Relaxed point defects in Cu2ZnSiTe3S (Cm)

Each is one defect in a periodic cell, named by the atoms that it adds and removes. Nearby atoms may have rearranged, and its site needn't be the most stable one. Unless it was free, the lattice is the bulk crystal's, which may come from another functional.

Mn in place of one Si atom (Cu12MnS6Si5Te18Zn6, charge +3, atomic moments summing to 2.2 μB), relaxed in r2SCAN:
48
Lattice="-3.9901 -8.2367 5.7611 3.9901 -8.2367 -5.7611 8.2353 -4.1183 5.7612" pbc="T T T"
S 4.17 -8.23 -4.483
Te 6.062 -10.359 -1.514
Te 1.983 -10.226 -1.53
Te 2.041 -6.228 -1.481
Cu 0.068 -14.664 -0.048
Cu 4.08 -14.203 0.018
Cu 3.999 -10.522 -0.015
Cu -0.01 -10.115 0.025
Cu 8.099 -10.079 0.009
Cu 0.003 -6.345 0.015
Cu 4.052 -5.918 0.006
Te 4.284 -16.48 1.216
Te 0.135 -12.39 1.226
Te 8.141 -12.378 1.177
Te 4.238 -8.234 1.185
Te 0.157 -4.066 1.206
S 3.982 -12.35 1.339
S -0.063 -8.23 1.321
S 8.089 -8.25 1.37
S 4.037 -4.095 1.361
Mn 10.446 -12.333 2.495
Zn 5.984 -12.364 2.619
Zn 1.974 -8.244 2.625
Zn 2.052 -16.478 2.652
Si 6.364 -16.493 2.687
Si 2.241 -12.367 2.674
Zn 10.116 -8.279 2.699
Si -1.795 -8.239 2.658
Si 6.322 -8.242 2.676
Si 2.267 -4.11 2.658
Te 6.2 -14.466 4.239
Te 2.144 -10.342 4.223
Te 6.211 -10.267 4.228
Te -1.915 -10.247 4.21
Te -1.9 -6.227 4.195
Te 2.091 -6.127 4.198
Te 6.203 -18.488 4.276
Te 2.121 -14.362 4.266
Te 6.185 -6.252 4.253
Cu 8.261 -5.897 5.712
Cu 4.16 -14.645 5.785
Cu 0.1 -10.511 5.755
Cu 4.17 -10.082 5.768
Cu 4.095 -6.419 5.757
Te 4.309 -12.36 6.994
S 4.124 -8.243 7.117
Zn 6.151 -8.197 8.441
Zn 2.053 -12.364 8.458

Mn in place of one Si atom (Cu12MnS6Si5Te18Zn6, charge +1, atomic moments summing to 2.2 μB), relaxed in r2SCAN:
48
Lattice="-3.9901 -8.2367 5.7611 3.9901 -8.2367 -5.7611 8.2353 -4.1183 5.7612" pbc="T T T"
S 4.154 -8.239 -4.501
Te 6.065 -10.355 -1.534
Te 2.011 -10.218 -1.531
Te 2.036 -6.233 -1.489
Cu 0.033 -14.646 -0.039
Cu 4.06 -14.215 -0.002
Cu 4.018 -10.52 -0.005
Cu 0.002 -10.131 0.012
Cu 8.093 -10.093 0.011
Cu -0.001 -6.343 0.016
Cu 4.043 -5.941 0.022
Cu 0.056 -1.82 -0.043
Te 4.287 -16.474 1.218
Te 0.134 -12.396 1.229
Te 8.152 -12.372 1.206
Te 4.239 -8.237 1.201
Te 0.158 -4.072 1.214
S 3.978 -12.369 1.332
S -0.066 -8.24 1.314
S 8.096 -8.249 1.365
S 4.042 -4.097 1.362
Mn 10.454 -12.324 2.51
Zn 2.035 -16.469 2.636
Zn 5.977 -12.361 2.626
Si -1.8 -8.236 2.649
Zn 1.957 -8.248 2.637
Si 6.374 -16.474 2.683
Si 2.244 -12.37 2.68
Zn 10.118 -8.27 2.713
Si 6.337 -8.237 2.682
Si 2.273 -4.122 2.665
Te 6.195 -14.468 4.239
Te 2.105 -14.365 4.246
Te 2.145 -10.356 4.218
Te 6.208 -10.251 4.227
Te -1.902 -10.231 4.202
Te -1.933 -6.233 4.187
Te 2.099 -6.135 4.197
Te 6.182 -18.462 4.264
Te 6.204 -6.256 4.265
Cu 4.112 -6.394 5.749
Cu 4.144 -14.641 5.778
Cu 0.112 -10.501 5.766
Cu 4.167 -10.077 5.774
Te 4.314 -12.362 6.984
S 4.133 -8.226 7.112
Zn 2.059 -12.362 8.467
Zn 6.143 -8.196 8.45

Mn in place of one Si atom (Cu12MnS6Si5Te18Zn6, charge -1, atomic moments summing to 3.7 μB), relaxed in r2SCAN:
48
Lattice="-3.9901 -8.2367 5.7611 3.9901 -8.2367 -5.7611 8.2353 -4.1183 5.7612" pbc="T T T"
S 4.146 -8.218 -4.563
Mn 2.238 -8.238 -3.215
Te 6.078 -10.33 -1.573
Te 2.02 -10.229 -1.463
Te 2.038 -6.253 -1.444
Cu 4.067 -14.207 -0.004
Cu 4.048 -10.535 0.009
Cu -0.014 -10.114 0.029
Cu 8.087 -10.086 0.001
Cu -0.007 -6.36 0.025
Cu 4.062 -5.935 0.029
Cu 0.033 -1.851 -0.034
Te 4.287 -16.472 1.209
Te 0.127 -12.385 1.237
Te 8.173 -12.363 1.195
Te 4.257 -8.243 1.197
Te 0.144 -4.083 1.222
S 4.008 -12.373 1.35
S -0.075 -8.24 1.319
S 8.107 -8.253 1.366
S 4.05 -4.092 1.355
Zn 1.981 -16.462 2.598
Zn 6.035 -12.376 2.636
Zn 1.96 -8.242 2.629
Si 6.37 -16.475 2.682
Si 2.257 -12.378 2.668
Si 6.347 -8.25 2.684
Zn 10.124 -8.326 2.737
Si -1.808 -8.239 2.656
Si 2.274 -4.097 2.66
Te 6.187 -14.493 4.244
Te 2.111 -14.365 4.23
Te 2.13 -10.365 4.204
Te -1.929 -10.243 4.187
Te 6.194 -10.246 4.242
Te -1.927 -6.228 4.172
Te 2.101 -6.124 4.175
Te 6.183 -18.458 4.261
Te 6.194 -6.255 4.253
Cu 8.269 -18.718 5.708
Cu 4.106 -6.391 5.748
Cu 4.14 -14.65 5.782
Cu 0.088 -10.499 5.755
Cu 4.151 -10.064 5.769
Te 4.309 -12.358 6.975
S 4.13 -8.224 7.109
Zn 2.059 -12.351 8.472
Zn 6.136 -8.153 8.479

Mn in place of one Si atom (Cu12MnS6Si5Te18Zn6, charge -3, atomic moments summing to 3.9 μB), relaxed in r2SCAN:
48
Lattice="-3.9901 -8.2367 5.7611 3.9901 -8.2367 -5.7611 8.2353 -4.1183 5.7612" pbc="T T T"
S 4.149 -8.221 -4.588
Mn 2.246 -8.238 -3.201
Te 6.098 -10.271 -1.566
Te 2.028 -10.258 -1.46
Te 2.043 -6.224 -1.454
Cu 0.055 -14.59 -0.064
Cu 4.098 -14.21 -0.012
Cu 4.07 -10.544 0.009
Cu -0.011 -10.122 0.037
Cu 8.101 -10.093 0.008
Cu 0 -6.354 0.037
Cu 4.084 -5.929 0.023
Cu 0.06 -1.861 -0.05
Te 4.256 -16.467 1.231
Te 0.071 -12.389 1.23
Te 8.16 -12.359 1.194
Te 4.216 -8.245 1.203
Te 0.12 -4.078 1.226
S 4.013 -12.383 1.345
S -0.082 -8.24 1.302
S 8.089 -8.251 1.371
S 4.04 -4.085 1.353
Zn 1.942 -16.462 2.599
Zn 6.014 -12.377 2.631
Zn 1.924 -8.253 2.631
Si 6.368 -16.472 2.673
Si 2.234 -12.397 2.679
Si 6.319 -8.25 2.68
Zn 10.099 -8.328 2.742
Si -1.804 -8.238 2.656
Si 2.254 -4.084 2.686
Zn 6.013 -4.107 2.708
Te 6.201 -14.483 4.239
Te 2.131 -14.432 4.241
Te 2.15 -10.323 4.201
Te 6.205 -10.251 4.238
Te -1.908 -10.245 4.171
Te -1.908 -6.227 4.162
Te 2.126 -6.173 4.165
Te 6.208 -6.246 4.248
Te 6.196 -18.463 4.259
Cu 4.151 -14.648 5.789
Cu 0.114 -10.488 5.756
Cu 4.162 -10.065 5.775
Cu 4.123 -6.379 5.756
Te 4.3 -12.357 6.974
S 4.141 -8.225 7.109
Zn 6.141 -8.146 8.491

Mn in place of one Si atom (Cu12MnS6Si5Te18Zn6, charge -2, atomic moments summing to 4.5 μB), relaxed in r2SCAN:
48
Lattice="-3.9901 -8.2367 5.7611 3.9901 -8.2367 -5.7611 8.2353 -4.1183 5.7612" pbc="T T T"
S 4.148 -8.222 -4.585
Mn 2.242 -8.239 -3.203
Te 6.085 -10.319 -1.569
Te 2.029 -10.257 -1.467
Te 2.041 -6.227 -1.459
Cu 0.05 -14.591 -0.061
Cu 4.075 -14.201 -0.013
Cu 4.054 -10.55 0.014
Cu -0.006 -10.133 0.03
Cu 8.09 -10.094 0.008
Cu -0.002 -6.353 0.029
Cu 4.062 -5.918 0.03
Cu 0.046 -1.863 -0.042
Te 4.281 -16.469 1.216
Te 8.157 -12.361 1.195
Te 4.251 -8.241 1.189
Te 0.141 -4.083 1.232
Te 0.123 -12.393 1.251
S -0.072 -8.245 1.293
S 4.008 -12.382 1.365
S 8.094 -8.248 1.361
S 4.049 -4.082 1.368
Zn 1.953 -16.466 2.584
Zn 1.947 -8.233 2.6
Si 6.371 -16.475 2.678
Si 2.243 -12.389 2.666
Zn 6.031 -12.371 2.65
Si -1.79 -8.24 2.654
Si 6.337 -8.248 2.682
Si 2.26 -4.086 2.66
Zn 10.115 -8.325 2.753
Te 6.195 -14.496 4.247
Te 2.114 -14.371 4.235
Te 2.128 -10.363 4.19
Te -1.922 -10.243 4.173
Te 6.193 -10.24 4.248
Te -1.917 -6.231 4.16
Te 2.108 -6.127 4.168
Te 6.189 -18.452 4.271
Te 6.195 -6.255 4.26
Cu 4.14 -14.644 5.78
Cu 0.091 -10.496 5.751
Cu 4.14 -10.076 5.77
Cu 4.106 -6.382 5.759
Te 4.31 -12.359 6.986
S 4.126 -8.232 7.105
Zn 2.054 -12.348 8.489
Zn 6.146 -8.15 8.494

Mn in place of one Si atom (Cu12MnS6Si5Te18Zn6, atomic moments summing to 3 μB), relaxed in r2SCAN:
48
Lattice="-3.9901 -8.2367 5.7611 3.9901 -8.2367 -5.7611 8.2353 -4.1183 5.7612" pbc="T T T"
S 4.101 -8.229 -4.55
Mn 2.216 -8.243 -3.187
Te 6.053 -10.329 -1.562
Te 2.014 -10.249 -1.469
Te 2.051 -6.229 -1.464
Cu 0.045 -1.839 -0.057
Cu 4.061 -14.214 0.001
Cu 4.04 -10.539 0.02
Cu -0.018 -10.134 0.046
Cu 8.079 -10.084 -0.009
Cu 0.009 -6.344 0.027
Cu 4.063 -5.939 0.039
Te 4.265 -16.474 1.217
Te 0.143 -12.409 1.233
Te 8.186 -12.354 1.183
Te 4.253 -8.244 1.204
Te 0.148 -4.07 1.224
S -0.063 -8.237 1.318
S 4.013 -12.382 1.355
S 8.104 -8.246 1.352
S 4.042 -4.09 1.366
Zn 1.961 -16.461 2.595
Zn 6.045 -12.353 2.628
Zn 1.962 -8.255 2.64
Si -1.802 -8.241 2.648
Si 6.359 -16.471 2.676
Si 2.262 -12.38 2.677
Zn 10.122 -8.296 2.711
Si 6.351 -8.243 2.68
Si 2.268 -4.11 2.667
Te 6.202 -14.47 4.237
Te 2.11 -14.376 4.236
Te 2.139 -10.37 4.218
Te -1.913 -10.241 4.188
Te 6.213 -10.243 4.239
Te -1.928 -6.233 4.173
Te 2.095 -6.134 4.19
Te 6.177 -18.453 4.26
Te 6.195 -6.252 4.253
Cu 8.27 -18.749 5.692
Cu 4.109 -6.386 5.746
Cu 4.148 -14.637 5.771
Cu 0.097 -10.5 5.763
Cu 4.169 -10.061 5.769
Te 4.314 -12.351 6.976
S 4.121 -8.218 7.108
Zn 2.062 -12.353 8.47
Zn 6.131 -8.174 8.461
